Relaxed structures: Fm-3m Ca(111) on Im-3m W(111)

4 cells of Ca(111) on 3 of W(111), with [1-10] along [1-21]; the film is strained by −1.5% and −1.5% in the plane and +0.3% along its normal. The learned potential PET-MAD placed the film on the substrate, for up to three pairs of terminations. DFT then relaxed up to 6 Å on each side of the interface, with the rest of the substrate held and the rest of the film rigid, and the same atoms of each slab alone.

The strained slab of Fm-3m Ca(111) alone (Ca16), relaxed in r2SCAN+rVV10:
16
Lattice="0 7.7376 0 -6.7009 -3.8688 0 0 0 23.04" pbc="T T F"
Ca -3.36 0.673 6.771
Ca -0.014 2.611 6.768
Ca -3.364 4.544 6.77
Ca -0.011 6.477 6.77
Ca -5.59 -3.198 9.909
Ca -2.237 -1.27 9.91
Ca -5.585 0.669 9.909
Ca -2.239 2.602 9.909
Ca -4.469 -1.272 13.114
Ca -1.119 0.663 13.114
Ca -4.469 2.597 13.114
Ca -1.119 4.531 13.114
Ca -3.351 0.665 16.272
Ca 0 2.6 16.272
Ca -3.351 4.534 16.272
Ca 0 6.468 16.272
